Relaxed structures from a DFT study of Si on Co's site paired with one Co vacancy in CoSi (P213)

They can include metastable forms and reference structures, such as a clean host or a free molecule. Learned potentials proposed many of the starting structures, and made any amorphous part.

A periodic cell (Co62Si65), relaxed in r2SCAN:
127
Lattice="8.7646 8.7646 0 8.7646 0 8.7646 8.7646 -8.7646 0" pbc="T T T"
Si 9.439 -8.086 0.603
Co 5.035 -3.759 0.625
Co 9.384 -3.718 0.645
Co 13.784 -3.74 0.643
Co 5.046 0.641 0.615
Co 9.404 0.638 0.643
Co 13.781 0.652 0.62
Co 9.393 5.007 0.65
Si 10.347 -5.721 0.69
Si 5.898 -1.516 0.679
Si 10.268 -1.5 0.685
Si 14.63 -1.51 0.676
Si 5.898 2.884 0.678
Si 10.271 2.864 0.686
Si 14.666 2.866 0.66
Si 10.304 7.12 0.682
Co 8.22 -6.074 1.517
Co 12.519 -5.91 1.54
Si 7.258 -3.708 1.492
Si 11.646 -3.669 1.526
Co 3.752 -1.562 1.547
Co 8.12 -1.553 1.549
Co 16.909 -1.461 1.509
Si 7.268 0.679 1.501
Si 11.636 0.684 1.507
Si 15.889 0.675 1.538
Co 8.119 2.825 1.544
Co 12.514 2.826 1.548
Si 11.658 5.043 1.506
Si 7.256 5.07 1.514
Co 12.496 -1.545 1.551
Si 3.035 0.688 1.573
Co 19.056 -0.543 2.695
Co 14.698 -5.026 2.835
Co 5.938 -0.631 2.824
Co 10.31 -0.632 2.842
Co 10.315 3.744 2.825
Co 14.716 3.727 2.807
Co 10.306 -5.014 2.859
Si 9.445 -2.864 2.888
Si 13.828 -2.88 2.881
Co 14.664 -0.663 2.854
Si 5.096 1.52 2.882
Si 9.446 1.518 2.878
Si 13.811 1.504 2.891
Si 9.433 5.9 2.864
Si 13.835 5.878 2.868
Si 18.215 1.574 3.029
Si 12.469 -5.064 3.706
Co 7.21 -2.841 3.733
Co 11.595 -2.832 3.75
Co 15.99 -2.823 3.725
Si 8.072 -0.687 3.693
Si 12.448 -0.687 3.709
Si 16.834 -0.675 3.694
Co 11.598 1.547 3.748
Co 15.97 1.545 3.746
Si 8.079 3.693 3.681
Si 12.456 3.693 3.699
Si 16.835 3.7 3.696
Co 11.566 5.95 3.73
Si 12.464 8.07 3.702
Co 11.62 -7.224 3.753
Co 7.219 1.582 3.782
Co 13.793 -8.126 5.024
Co 18.136 -3.777 5.009
Co 9.404 -3.744 5.027
Co 13.791 -3.742 5.033
Co 13.777 0.634 5.034
Co 18.173 0.62 5.047
Co 9.398 0.654 5.009
Co 13.78 5.016 5.011
Si 14.651 -5.891 5.078
Si 10.274 -1.504 5.079
Si 14.643 -1.517 5.075
Si 19.033 -1.508 5.064
Si 10.259 2.872 5.062
Si 14.645 2.871 5.065
Si 19.05 2.88 5.094
Si 14.653 7.255 5.056
Co 12.507 -5.93 5.939
Si 11.64 -3.7 5.891
Si 16.029 -3.689 5.88
Co 8.135 -1.57 5.92
Co 21.265 -1.557 5.922
Co 16.887 -1.546 5.92
Si 7.287 0.691 5.896
Si 11.626 0.674 5.908
Si 16.014 0.681 5.896
Si 20.418 0.678 5.9
Co 16.888 2.823 5.93
Si 11.634 5.067 5.873
Si 16.016 5.055 5.88
Co 12.48 -1.54 5.952
Co 12.499 2.814 5.954
Si 9.352 1.651 7.029
Co 14.755 -5.038 7.188
Co 19.055 -5.018 7.181
Si 18.199 -2.878 7.243
Co 14.691 -0.649 7.214
Co 19.078 -0.648 7.213
Co 23.444 -0.646 7.197
Si 22.617 1.513 7.243
Co 14.689 3.736 7.208
Co 19.078 3.732 7.222
Si 13.835 -2.884 7.253
Co 10.246 -0.578 7.32
Si 13.832 1.5 7.254
Si 18.214 1.501 7.267
Si 13.818 5.88 7.251
Si 18.206 5.872 7.26
Si 16.882 -5.094 8.037
Si 16.777 8.018 8.031
Co 16.065 -7.237 8.119
Co 11.614 -2.862 8.105
Co 15.981 -2.838 8.116
Co 20.345 -2.842 8.12
Si 12.451 -0.688 8.089
Si 16.844 -0.69 8.077
Si 21.219 -0.694 8.074
Co 15.98 1.546 8.12
Co 20.366 1.548 8.124
Si 12.469 3.7 8.068
Si 16.839 3.687 8.072
Si 21.232 3.683 8.08
Co 15.96 5.911 8.133
Co 11.444 1.541 8.208

A periodic cell (Co62Si65), relaxed in r2SCAN:
127
Lattice="8.7646 8.7646 0 8.7646 0 8.7646 8.7646 -8.7646 0" pbc="T T T"
Co 5.034 -3.761 0.637
Co 9.385 -3.721 0.642
Co 13.779 -3.728 0.646
Si 5.865 -1.484 0.648
Co 9.407 0.644 0.633
Co 13.778 0.648 0.628
Co 9.393 5.007 0.648
Si 9.465 -8.107 0.674
Si 10.361 -5.734 0.683
Si 10.265 -1.5 0.68
Si 14.635 -1.506 0.678
Si 5.893 2.908 0.678
Si 10.273 2.868 0.683
Si 14.67 2.863 0.67
Si 10.308 7.113 0.68
Co 8.228 -6.061 1.524
Co 12.552 -5.952 1.541
Si 7.25 -3.692 1.498
Si 11.644 -3.667 1.522
Co 3.777 -1.55 1.536
Co 8.118 -1.552 1.546
Co 12.498 -1.543 1.549
Co 16.914 -1.461 1.516
Si 3.177 0.64 1.52
Si 7.273 0.682 1.496
Si 11.636 0.683 1.506
Si 15.891 0.681 1.541
Co 8.122 2.833 1.542
Co 12.515 2.824 1.55
Si 11.66 5.038 1.505
Si 7.255 5.075 1.511
Co 19.072 -0.522 2.671
Co 10.319 -5.014 2.849
Co 14.692 -5.017 2.835
Co 5.925 -0.603 2.776
Co 10.314 -0.641 2.831
Co 10.314 3.746 2.825
Co 14.721 3.726 2.813
Si 9.445 -2.866 2.885
Si 13.825 -2.874 2.881
Co 14.666 -0.659 2.854
Si 5.09 1.533 2.922
Si 9.448 1.504 2.866
Si 13.814 1.506 2.893
Si 9.439 5.903 2.863
Si 13.84 5.881 2.869
Si 18.228 1.581 3.033
Si 12.463 -5.061 3.706
Co 7.206 -2.829 3.734
Co 11.595 -2.83 3.749
Co 15.987 -2.818 3.723
Si 8.074 -0.692 3.69
Si 12.45 -0.689 3.706
Si 16.836 -0.673 3.697
Co 7.223 1.543 3.734
Co 11.59 1.547 3.743
Co 15.976 1.548 3.749
Si 8.078 3.705 3.683
Si 12.463 3.694 3.695
Si 16.838 3.702 3.699
Co 11.581 5.96 3.719
Si 12.467 8.081 3.694
Co 11.621 -7.228 3.76
Co 13.8 -8.134 5.033
Co 9.406 -3.746 5.028
Co 13.789 -3.739 5.026
Co 18.168 -3.728 5.01
Co 9.417 0.625 5.01
Co 13.779 0.63 5.029
Co 18.168 0.616 5.046
Si 10.276 2.893 5.043
Co 13.784 5.013 5.013
Si 14.656 -5.888 5.066
Si 10.281 -1.508 5.083
Si 14.644 -1.513 5.074
Si 19.03 -1.508 5.065
Si 14.643 2.859 5.078
Si 19.054 2.88 5.096
Si 14.648 7.247 5.06
Co 12.513 -5.936 5.935
Co 16.873 -5.911 5.899
Si 11.644 -3.698 5.894
Si 16.017 -3.691 5.879
Co 8.135 -1.567 5.925
Co 21.267 -1.556 5.923
Co 16.873 -1.545 5.935
Si 7.266 0.674 5.874
Si 11.634 0.663 5.893
Si 16.006 0.684 5.905
Si 20.415 0.676 5.899
Co 12.498 2.809 5.941
Co 16.887 2.816 5.943
Si 11.638 5.067 5.874
Si 16.018 5.056 5.883
Co 12.496 -1.539 5.96
Si 9.457 1.545 7.12
Co 14.715 -5.046 7.221
Co 19.087 -5.022 7.206
Si 18.21 -2.87 7.248
Co 14.675 -0.63 7.241
Co 19.072 -0.644 7.214
Co 23.454 -0.636 7.203
Co 14.688 3.738 7.208
Co 19.081 3.732 7.221
Si 13.835 -2.894 7.253
Co 10.286 -0.599 7.326
Si 13.782 1.461 7.304
Si 18.212 1.501 7.264
Si 22.608 1.509 7.26
Si 13.821 5.881 7.251
Si 18.215 5.873 7.26
Si 16.799 8.028 8.033
Si 16.86 -5.067 8.068
Co 11.627 -2.857 8.112
Co 15.976 -2.841 8.115
Co 20.353 -2.836 8.123
Si 16.826 -0.681 8.089
Si 21.218 -0.692 8.073
Si 12.522 -0.642 8.137
Co 20.363 1.546 8.124
Si 12.483 3.692 8.069
Si 16.839 3.688 8.072
Si 21.234 3.683 8.078
Co 15.965 5.921 8.131
Co 16.083 -7.258 8.153
Co 11.521 1.525 8.215
Co 15.919 1.546 8.157

A periodic cell (Co62Si65), relaxed in r2SCAN:
127
Lattice="8.7646 8.7646 0 8.7646 0 8.7646 8.7646 -8.7646 0" pbc="T T T"
Co 5.034 -3.751 0.639
Co 9.386 -3.718 0.641
Co 13.791 -3.739 0.644
Co 5.047 0.642 0.62
Co 9.405 0.641 0.637
Co 13.781 0.617 0.573
Co 9.381 5.011 0.644
Si 9.423 -8.138 0.653
Si 10.342 -5.734 0.682
Si 5.897 -1.515 0.681
Si 10.27 -1.496 0.679
Si 14.633 -1.508 0.701
Si 5.902 2.884 0.682
Si 10.273 2.868 0.682
Si 14.661 2.867 0.662
Si 10.31 7.106 0.683
Co 8.218 -6.078 1.51
Co 12.517 -5.908 1.541
Si 7.257 -3.697 1.501
Si 11.647 -3.668 1.521
Co 3.75 -1.563 1.55
Co 8.124 -1.55 1.544
Co 12.496 -1.536 1.55
Co 16.922 -1.439 1.501
Si 7.268 0.686 1.504
Si 11.634 0.688 1.504
Si 15.875 0.674 1.525
Co 8.127 2.832 1.549
Co 12.52 2.815 1.545
Si 11.662 5.041 1.507
Si 7.261 5.075 1.512
Si 3.037 0.686 1.584
Co 19.059 -0.549 2.704
Co 14.699 -5.017 2.83
Co 5.931 -0.636 2.82
Co 10.314 -0.637 2.832
Co 10.316 3.749 2.823
Co 14.719 3.729 2.808
Co 10.305 -5.013 2.854
Si 9.444 -2.863 2.886
Si 13.826 -2.873 2.877
Co 14.659 -0.651 2.861
Si 5.096 1.525 2.883
Si 9.446 1.506 2.874
Si 13.811 1.511 2.896
Si 9.432 5.901 2.864
Si 13.838 5.888 2.88
Si 18.222 1.581 3.035
Si 12.468 -5.062 3.704
Co 7.211 -2.834 3.733
Co 11.594 -2.83 3.747
Co 15.987 -2.815 3.721
Si 8.074 -0.685 3.682
Si 12.445 -0.684 3.708
Si 16.835 -0.67 3.696
Co 7.214 1.546 3.746
Co 15.971 1.548 3.743
Co 11.589 1.55 3.749
Si 8.078 3.701 3.687
Si 12.463 3.694 3.695
Si 16.836 3.705 3.696
Co 11.58 5.957 3.739
Si 12.473 8.067 3.71
Co 11.632 -7.227 3.762
Co 13.809 -8.14 5.048
Co 9.398 -3.733 5.031
Co 13.789 -3.733 5.022
Co 18.166 -3.729 5.009
Co 9.402 0.62 5.014
Co 13.777 0.638 5.034
Co 18.178 0.621 5.046
Si 10.266 2.89 5.043
Co 13.784 5.012 5.014
Si 14.658 -5.877 5.062
Si 10.275 -1.505 5.078
Si 14.643 -1.512 5.075
Si 19.031 -1.507 5.061
Si 14.647 2.872 5.067
Si 19.056 2.886 5.095
Si 14.682 7.289 5.093
Co 12.518 -5.931 5.931
Co 16.866 -5.915 5.901
Si 11.641 -3.702 5.888
Si 16.019 -3.69 5.876
Co 8.107 -1.558 5.932
Co 12.483 -1.541 5.949
Co 16.882 -1.547 5.924
Si 7.201 0.626 5.919
Si 11.624 0.666 5.901
Si 16.016 0.683 5.895
Si 20.433 0.674 5.91
Co 16.89 2.828 5.93
Si 11.637 5.068 5.876
Si 16.006 5.067 5.886
Co 21.319 -1.556 5.958
Co 12.493 2.809 5.951
Si 9.444 1.545 7.113
Co 14.712 -5.03 7.218
Co 19.075 -5.016 7.202
Si 18.21 -2.868 7.246
Co 14.691 -0.647 7.213
Co 19.075 -0.648 7.205
Si 22.645 1.475 7.219
Co 14.698 3.729 7.215
Co 19.081 3.738 7.221
Si 13.837 -2.884 7.252
Co 10.26 -0.609 7.327
Si 13.83 1.499 7.256
Si 18.217 1.505 7.262
Si 13.828 5.865 7.251
Si 18.199 5.879 7.266
Si 16.694 8.068 7.973
Co 16.032 -7.262 8.129
Si 16.854 -5.061 8.063
Co 11.621 -2.869 8.104
Co 15.98 -2.836 8.116
Co 20.355 -2.834 8.117
Si 12.461 -0.697 8.092
Si 16.842 -0.685 8.075
Si 21.211 -0.689 8.064
Co 15.98 1.548 8.119
Co 20.364 1.55 8.12
Si 12.469 3.699 8.069
Si 16.844 3.687 8.072
Si 21.245 3.677 8.073
Co 15.931 5.964 8.132
Co 11.472 1.525 8.217

A periodic cell (Co62Si65), relaxed in r2SCAN:
127
Lattice="8.7646 8.7646 0 8.7646 0 8.7646 8.7646 -8.7646 0" pbc="T T T"
Co 5.038 -3.752 0.635
Co 13.774 -3.744 0.647
Co 9.405 0.642 0.638
Co 13.774 0.65 0.627
Co 5.04 0.652 0.624
Co 9.394 5.01 0.649
Si 9.432 -8.088 0.654
Co 9.393 -3.734 0.667
Si 5.901 -1.512 0.681
Si 10.272 -1.494 0.685
Si 14.628 -1.509 0.678
Si 5.902 2.889 0.68
Si 10.273 2.868 0.687
Si 14.663 2.868 0.664
Si 10.311 7.116 0.681
Si 10.372 -5.701 0.763
Si 7.267 -3.702 1.513
Co 3.75 -1.556 1.546
Co 8.127 -1.548 1.55
Co 16.92 -1.449 1.506
Si 7.268 0.682 1.504
Si 11.636 0.684 1.506
Si 15.882 0.687 1.545
Co 8.127 2.833 1.55
Co 12.512 2.827 1.547
Si 11.661 5.046 1.504
Si 7.257 5.077 1.509
Co 8.255 -6.047 1.56
Co 12.502 -5.897 1.568
Si 11.596 -3.713 1.583
Co 12.494 -1.557 1.559
Si 3.028 0.7 1.589
Co 19.062 -0.549 2.707
Co 14.706 -5.016 2.827
Co 5.935 -0.639 2.825
Co 10.319 -0.635 2.834
Co 10.314 3.749 2.826
Co 14.703 3.726 2.808
Si 9.485 -2.905 2.853
Si 13.835 -2.877 2.874
Co 14.664 -0.659 2.853
Si 5.097 1.529 2.886
Si 9.45 1.506 2.87
Si 13.807 1.506 2.894
Si 9.433 5.899 2.865
Si 13.836 5.882 2.869
Si 18.239 1.592 3.03
Si 12.435 -5.025 3.668
Co 11.581 -2.852 3.739
Co 7.21 -2.84 3.734
Co 15.991 -2.814 3.722
Si 8.085 -0.7 3.687
Si 12.451 -0.686 3.706
Si 16.839 -0.669 3.697
Co 7.223 1.548 3.735
Co 11.59 1.549 3.749
Co 15.97 1.545 3.745
Si 8.08 3.706 3.685
Si 12.457 3.696 3.696
Si 16.815 3.701 3.693
Co 11.577 5.952 3.727
Si 12.469 8.069 3.701
Co 11.597 -7.169 3.755
Co 13.783 -8.12 5.015
Co 9.405 -3.783 4.974
Co 13.796 -3.738 5.021
Co 18.167 -3.731 5.013
Co 9.415 0.627 5.013
Co 13.776 0.637 5.036
Co 18.176 0.621 5.048
Si 10.272 2.896 5.047
Co 13.777 5.017 5.016
Si 14.647 -5.883 5.053
Si 10.272 -1.515 5.07
Si 14.644 -1.513 5.072
Si 19.032 -1.507 5.066
Si 14.643 2.872 5.067
Si 19.054 2.886 5.108
Si 14.648 7.252 5.055
Co 12.515 -5.929 5.933
Co 16.867 -5.911 5.899
Si 11.638 -3.715 5.873
Si 16.017 -3.69 5.879
Co 8.138 -1.577 5.917
Co 12.484 -1.553 5.939
Co 21.268 -1.555 5.925
Co 16.883 -1.549 5.928
Si 7.26 0.678 5.869
Si 11.63 0.666 5.9
Si 16.015 0.682 5.896
Si 20.42 0.68 5.901
Co 16.885 2.83 5.933
Si 11.635 5.072 5.883
Si 16.015 5.058 5.883
Co 12.492 2.811 5.951
Si 9.454 1.553 7.118
Co 14.715 -5.044 7.22
Co 19.077 -5.013 7.208
Si 13.842 -2.886 7.249
Si 18.213 -2.868 7.25
Co 14.691 -0.647 7.216
Co 19.081 -0.643 7.213
Co 23.452 -0.63 7.198
Co 14.688 3.739 7.212
Co 19.075 3.74 7.226
Co 10.275 -0.613 7.311
Si 13.829 1.504 7.259
Si 18.213 1.505 7.265
Si 22.607 1.513 7.257
Si 13.816 5.883 7.259
Si 18.209 5.87 7.256
Si 16.794 8.024 8.024
Si 16.862 -5.064 8.07
Co 11.62 -2.867 8.098
Co 15.989 -2.841 8.123
Co 20.347 -2.836 8.136
Si 12.464 -0.695 8.089
Si 16.844 -0.688 8.079
Si 21.219 -0.696 8.079
Co 15.978 1.548 8.121
Co 20.365 1.55 8.126
Si 12.462 3.703 8.07
Si 16.836 3.691 8.076
Si 21.237 3.688 8.075
Co 15.963 5.922 8.133
Co 16.09 -7.25 8.167
Co 11.46 1.535 8.226

A periodic cell (Co62Si65), relaxed in r2SCAN:
127
Lattice="8.7646 8.7646 0 8.7646 0 8.7646 8.7646 -8.7646 0" pbc="T T T"
Co 5.037 -3.753 0.634
Co 9.389 -3.721 0.629
Co 13.783 -3.744 0.641
Co 5.046 0.646 0.609
Co 9.404 0.639 0.637
Co 13.775 0.65 0.631
Si 9.422 -8.097 0.651
Si 10.361 -5.725 0.676
Si 5.9 -1.508 0.676
Si 10.271 -1.498 0.682
Si 14.632 -1.509 0.68
Si 5.897 2.883 0.686
Si 10.269 2.867 0.682
Si 14.669 2.862 0.666
Co 9.391 5.009 0.65
Si 10.307 7.117 0.683
Co 8.229 -6.066 1.52
Co 12.517 -5.908 1.549
Si 7.261 -3.7 1.498
Si 11.65 -3.674 1.516
Co 3.752 -1.559 1.547
Co 8.124 -1.551 1.549
Co 16.91 -1.458 1.513
Si 7.263 0.685 1.496
Si 11.635 0.683 1.505
Co 8.126 2.832 1.549
Co 12.509 2.82 1.542
Si 11.661 5.043 1.507
Si 7.252 5.073 1.509
Co 12.498 -1.544 1.553
Si 3.043 0.69 1.579
Si 15.878 0.684 1.552
Co 19.053 -0.537 2.693
Co 14.7 -5.016 2.836
Co 5.937 -0.639 2.824
Co 10.321 -0.629 2.835
Co 10.313 3.743 2.824
Co 14.722 3.728 2.804
Co 10.303 -5.01 2.855
Si 9.446 -2.865 2.886
Si 13.826 -2.876 2.878
Co 14.656 -0.651 2.866
Si 5.098 1.523 2.881
Si 9.45 1.505 2.866
Si 13.802 1.521 2.91
Si 9.434 5.9 2.866
Si 13.839 5.881 2.867
Si 18.214 1.584 3.04
Si 12.466 -5.06 3.703
Co 7.203 -2.841 3.742
Co 11.595 -2.831 3.745
Co 15.984 -2.816 3.723
Si 8.077 -0.689 3.691
Si 12.447 -0.68 3.712
Si 16.83 -0.671 3.701
Co 7.223 1.55 3.736
Si 8.08 3.707 3.687
Si 12.463 3.691 3.681
Si 16.828 3.701 3.708
Co 11.582 5.956 3.724
Si 12.468 8.074 3.699
Co 11.621 -7.223 3.753
Co 11.59 1.581 3.794
Co 15.97 1.551 3.757
Co 13.797 -8.122 5.022
Co 9.406 -3.74 5.027
Co 13.79 -3.739 5.026
Co 18.167 -3.725 5.017
Co 9.42 0.628 5.01
Co 18.173 0.619 5.047
Si 10.262 2.9 5.046
Co 13.754 4.974 5.01
Si 14.653 -5.887 5.062
Si 10.286 -1.499 5.081
Si 14.642 -1.512 5.075
Si 19.034 -1.507 5.065
Co 13.756 0.665 5.05
Si 14.603 2.841 5.104
Si 19.053 2.885 5.095
Si 14.654 7.256 5.057
Co 12.513 -5.933 5.933
Co 16.866 -5.903 5.908
Si 11.642 -3.703 5.887
Si 16.015 -3.687 5.88
Co 8.136 -1.567 5.92
Co 12.49 -1.549 5.946
Co 16.881 -1.548 5.928
Co 21.276 -1.546 5.918
Si 7.267 0.676 5.873
Si 11.668 0.701 5.935
Si 16.016 0.687 5.904
Si 20.418 0.683 5.899
Co 16.892 2.827 5.937
Si 11.647 5.085 5.877
Si 16.012 5.051 5.88
Si 9.474 1.558 7.099
Co 14.714 -5.044 7.222
Co 19.129 -5.012 7.172
Co 14.684 -0.632 7.205
Co 19.08 -0.641 7.213
Co 23.453 -0.636 7.2
Si 13.756 1.561 7.205
Co 14.66 3.723 7.193
Co 19.08 3.734 7.221
Si 13.809 5.869 7.245
Si 13.841 -2.884 7.251
Si 18.212 -2.863 7.251
Co 10.275 -0.611 7.321
Si 18.211 1.505 7.268
Si 22.609 1.509 7.258
Si 18.206 5.868 7.259
Si 12.496 3.659 8.025
Si 16.791 8.015 8.029
Si 16.857 -5.065 8.07
Co 11.619 -2.869 8.107
Co 15.979 -2.835 8.116
Co 20.358 -2.828 8.122
Si 12.47 -0.702 8.089
Si 16.834 -0.68 8.076
Si 21.223 -0.691 8.075
Co 20.365 1.548 8.124
Co 15.963 1.558 8.115
Si 16.837 3.689 8.075
Si 21.237 3.685 8.075
Co 15.954 5.909 8.126
Co 16.094 -7.261 8.153
Co 11.497 1.54 8.181

A periodic cell (Co62Si65), relaxed in r2SCAN:
127
Lattice="8.7646 8.7646 0 8.7646 0 8.7646 8.7646 -8.7646 0" pbc="T T T"
Co 5.033 -3.751 0.636
Co 9.375 -3.739 0.591
Co 13.789 -3.738 0.636
Co 5.043 0.645 0.614
Co 9.403 0.639 0.642
Co 13.773 0.649 0.627
Co 9.393 5.009 0.65
Si 9.431 -8.1 0.656
Si 10.343 -5.709 0.672
Si 5.898 -1.515 0.68
Si 10.266 -1.502 0.678
Si 14.632 -1.509 0.677
Si 5.894 2.889 0.673
Si 10.27 2.868 0.685
Si 14.665 2.866 0.663
Si 10.31 7.116 0.687
Co 8.223 -6.062 1.517
Co 12.52 -5.904 1.544
Si 7.253 -3.694 1.502
Si 11.643 -3.679 1.513
Co 3.751 -1.56 1.55
Co 8.127 -1.561 1.546
Co 12.494 -1.552 1.542
Co 16.914 -1.455 1.512
Si 7.267 0.683 1.504
Si 11.632 0.685 1.506
Si 15.881 0.682 1.541
Co 8.123 2.833 1.55
Co 12.514 2.826 1.545
Si 11.66 5.047 1.509
Si 7.257 5.075 1.511
Si 3.042 0.692 1.582
Co 19.056 -0.541 2.7
Co 14.701 -5.016 2.83
Co 5.935 -0.641 2.825
Co 10.313 -0.638 2.83
Co 14.718 3.729 2.81
Co 10.312 3.752 2.822
Co 10.303 -5.004 2.856
Si 9.446 -2.862 2.888
Si 13.828 -2.877 2.876
Co 14.66 -0.66 2.855
Si 5.098 1.526 2.883
Si 9.452 1.515 2.876
Si 13.808 1.509 2.894
Si 9.434 5.901 2.866
Si 13.828 5.879 2.88
Si 18.22 1.588 3.033
Si 12.469 -5.059 3.7
Co 7.209 -2.838 3.739
Co 11.595 -2.829 3.744
Co 15.992 -2.819 3.729
Si 8.077 -0.69 3.69
Si 12.448 -0.683 3.703
Si 16.834 -0.672 3.699
Co 15.97 1.548 3.747
Co 7.224 1.557 3.744
Co 11.589 1.556 3.744
Si 8.082 3.705 3.689
Si 12.458 3.7 3.69
Si 16.835 3.704 3.699
Co 11.569 5.943 3.742
Si 12.464 8.062 3.709
Co 11.624 -7.222 3.754
Co 13.792 -8.126 5.021
Co 9.408 -3.741 5.027
Co 13.795 -3.738 5.024
Co 18.174 -3.742 5.033
Co 9.415 0.627 5.009
Co 13.771 0.646 5.036
Co 18.172 0.624 5.045
Co 13.765 5.005 5.023
Si 14.653 -5.885 5.059
Si 10.277 -1.503 5.077
Si 14.645 -1.51 5.073
Si 19.036 -1.503 5.066
Si 10.301 2.936 5.076
Si 14.645 2.872 5.068
Si 19.055 2.884 5.096
Si 14.64 7.246 5.058
Co 12.512 -5.932 5.931
Co 16.914 -5.907 5.928
Si 11.645 -3.699 5.886
Si 16.029 -3.693 5.889
Co 8.134 -1.565 5.923
Co 21.259 -1.572 5.935
Co 12.485 -1.537 5.946
Co 16.888 -1.545 5.926
Si 7.261 0.676 5.868
Si 11.619 0.678 5.899
Si 16.015 0.682 5.896
Si 20.419 0.678 5.899
Co 16.89 2.824 5.932
Si 11.572 5.002 5.946
Si 16.017 5.057 5.88
Co 12.468 2.82 5.965
Si 9.469 1.559 7.119
Co 14.704 -5.046 7.212
Si 13.839 -2.884 7.248
Si 18.248 -2.902 7.215
Co 14.694 -0.647 7.213
Co 19.084 -0.64 7.215
Co 23.45 -0.633 7.198
Co 14.697 3.735 7.205
Co 19.081 3.736 7.221
Si 13.827 5.88 7.248
Co 10.279 -0.602 7.33
Si 13.832 1.506 7.256
Si 18.213 1.504 7.267
Si 22.603 1.508 7.254
Si 18.209 5.871 7.26
Si 12.443 3.728 8.034
Si 16.791 8.029 8.029
Co 16.076 -7.256 8.146
Si 16.841 -5.061 8.056
Co 11.621 -2.863 8.104
Co 20.336 -2.862 8.114
Co 15.977 -2.834 8.112
Si 12.471 -0.696 8.089
Si 16.852 -0.694 8.073
Si 21.218 -0.692 8.074
Co 15.98 1.547 8.121
Co 20.362 1.549 8.125
Si 16.84 3.689 8.075
Si 21.234 3.686 8.077
Co 15.967 5.922 8.132
Co 11.451 1.578 8.207

A periodic cell (Co62Si65), relaxed in r2SCAN:
127
Lattice="8.7646 8.7646 0 8.7646 0 8.7646 8.7646 -8.7646 0" pbc="T T T"
Co 5.034 -3.755 0.637
Co 9.381 -3.715 0.642
Co 13.787 -3.737 0.64
Co 5.047 0.637 0.618
Co 9.406 0.633 0.637
Co 13.771 0.651 0.626
Co 9.392 5.008 0.648
Si 9.417 -8.087 0.666
Si 10.346 -5.723 0.681
Si 5.904 -1.516 0.69
Si 10.269 -1.499 0.685
Si 14.631 -1.505 0.673
Si 5.9 2.884 0.68
Si 10.268 2.858 0.694
Si 14.665 2.863 0.665
Si 10.305 7.119 0.674
Co 8.217 -6.062 1.528
Co 12.517 -5.91 1.54
Si 7.256 -3.689 1.507
Si 11.646 -3.668 1.525
Co 3.749 -1.563 1.548
Co 16.919 -1.445 1.496
Si 7.268 0.678 1.499
Si 11.627 0.686 1.513
Si 15.872 0.685 1.547
Co 8.126 2.826 1.546
Si 11.655 5.044 1.506
Si 7.257 5.074 1.507
Co 8.131 -1.544 1.566
Co 12.492 -1.539 1.558
Si 3.038 0.681 1.58
Co 12.509 2.82 1.558
Co 19.05 -0.545 2.7
Co 14.706 -5.027 2.833
Co 5.947 -0.633 2.831
Co 10.311 3.745 2.826
Co 14.718 3.729 2.809
Co 10.306 -5.014 2.855
Si 9.439 -2.871 2.89
Si 13.824 -2.881 2.877
Co 14.659 -0.662 2.854
Co 10.302 -0.624 2.861
Si 5.094 1.521 2.88
Si 9.417 1.468 2.91
Si 13.807 1.506 2.893
Si 9.429 5.898 2.861
Si 13.841 5.884 2.872
Si 18.213 1.583 3.041
Si 12.468 -5.064 3.701
Co 7.217 -2.825 3.747
Co 11.591 -2.836 3.747
Co 15.985 -2.823 3.72
Si 12.436 -0.683 3.717
Si 16.83 -0.676 3.696
Co 7.239 1.543 3.746
Si 8.089 3.691 3.688
Si 12.46 3.696 3.692
Si 16.831 3.705 3.701
Co 11.573 5.951 3.727
Si 12.465 8.068 3.7
Co 11.62 -7.224 3.752
Si 8.139 -0.625 3.753
Co 11.546 1.547 3.781
Co 15.966 1.547 3.751
Co 13.786 -8.123 5.016
Co 9.401 -3.751 5.029
Co 13.79 -3.744 5.024
Co 18.158 -3.727 5.015
Si 10.238 -1.476 5.039
Co 13.784 0.642 5.027
Co 18.17 0.618 5.048
Si 10.266 2.906 5.047
Co 13.78 5.015 5.013
Si 14.657 -5.892 5.064
Si 14.641 -1.516 5.07
Si 19.029 -1.508 5.065
Si 14.646 2.875 5.069
Si 19.054 2.881 5.097
Si 14.642 7.253 5.052
Si 7.281 0.644 5.826
Co 16.901 -5.964 5.899
Co 12.513 -5.933 5.934
Si 11.636 -3.698 5.884
Si 16.014 -3.694 5.876
Co 16.879 -1.552 5.925
Co 21.262 -1.557 5.925
Co 8.149 -1.542 5.909
Co 12.491 -1.548 5.938
Si 11.646 0.666 5.89
Si 16.015 0.679 5.899
Si 20.416 0.681 5.9
Co 12.494 2.812 5.946
Co 16.889 2.823 5.934
Si 11.633 5.067 5.879
Si 16.016 5.056 5.883
Si 9.458 1.5 7.076
Co 14.722 -5.048 7.215
Co 19.071 -5.015 7.207
Si 13.839 -2.889 7.249
Co 14.693 -0.651 7.214
Co 10.289 -0.607 7.235
Co 19.078 -0.644 7.214
Co 23.447 -0.633 7.195
Si 22.615 1.507 7.249
Co 14.689 3.736 7.211
Co 19.081 3.731 7.224
Si 18.209 -2.866 7.251
Si 13.828 1.498 7.255
Si 18.214 1.502 7.268
Si 13.822 5.884 7.251
Si 18.21 5.865 7.25
Si 16.804 8.037 8.006
Si 16.856 -5.07 8.068
Co 11.616 -2.861 8.101
Co 15.979 -2.839 8.117
Co 20.354 -2.832 8.124
Si 12.468 -0.706 8.09
Si 16.842 -0.692 8.079
Si 21.219 -0.69 8.075
Co 15.977 1.547 8.118
Co 20.365 1.549 8.126
Si 12.465 3.696 8.069
Si 16.839 3.688 8.076
Si 21.236 3.684 8.077
Co 15.971 5.93 8.122
Co 16.088 -7.265 8.155
Co 11.457 1.511 8.223
